Relaxed structures from a DFT study of gaseous InI3; name: indium triiodide

They can include metastable forms and fragments. An ion may have rearranged or come apart. Learned potentials proposed many of the starting structures.

The neutral form of InI3 (3 I and 1 In atoms, singlet), relaxed in ωB97X-D3(BJ):
4
pbc="F F F"
In 0 -0.004 -0.001
I -2.47 -0.797 -0.04
I 1.351 -0.07 2.214
I 1.119 0.871 -2.172

The cation of InI3 (3 I and 1 In atoms, charge +1, doublet), relaxed in ωB97X-D3(BJ):
4
pbc="F F F"
In 0.177 0.142 -0.344
I -2.1 -0.85 0.581
I 0.658 -0.271 2.228
I 1.264 0.979 -2.465

The anion of InI3 (3 I and 1 In atoms, charge -1, doublet), relaxed in ωB97X-D3(BJ):
4
pbc="F F F"
In -0.223 0.685 0.15
I -2.373 -1.006 -0.085
I 1.404 -0.288 2.136
I 1.192 0.608 -2.202
